Relaxed crystal structures

Sr2HgSe3 (Cc), relaxed in r2SCAN+rVV10:
{"group": "Cc", "cell": {"a": 7.349, "b": 13.175, "c": 8.896, "beta": 126.55}, "sites": [["Sr", "4a", 0.0044, 0.0066, -0.0062], ["Sr", "4a", 0, 0.334, 0.5], ["Hg", "4a", 0.0179, 0.3399, 0.0588], ["Se", "4a", 0.5044, -0.0008, 0.2505], ["Se", "4a", 0.5475, 0.3307, 0.771], ["Se", "4a", 0.4713, 0.3361, 0.2191]]}

Ca2CdSe3 (C2/c), relaxed in r2SCAN+rVV10:
{"group": "C2/c", "cell": {"a": 7.113, "b": 12.393, "c": 7.144, "beta": 109.16}, "sites": [["Ca", "4e", 0, 0.25, 0.25], ["Ca", "4e", 0, 0.584, 0.25], ["Cd", "4e", 0, 0.9171, 0.25], ["Se", "4c", 0.25, 0.25, 0], ["Se", "8f", 0.2412, 0.0806, 0.5025]]}

Mg2CdSe3 (C2/c), relaxed in r2SCAN+rVV10:
{"group": "C2/c", "cell": {"a": 6.781, "b": 11.735, "c": 6.778, "beta": 109.57}, "sites": [["Mg", "4e", 0, 0.2474, 0.25], ["Mg", "4e", 0, 0.584, 0.25], ["Cd", "4e", 0, 0.9188, 0.25], ["Se", "4c", 0.25, 0.25, 0], ["Se", "8f", 0.2591, 0.0863, 0.4981]]}
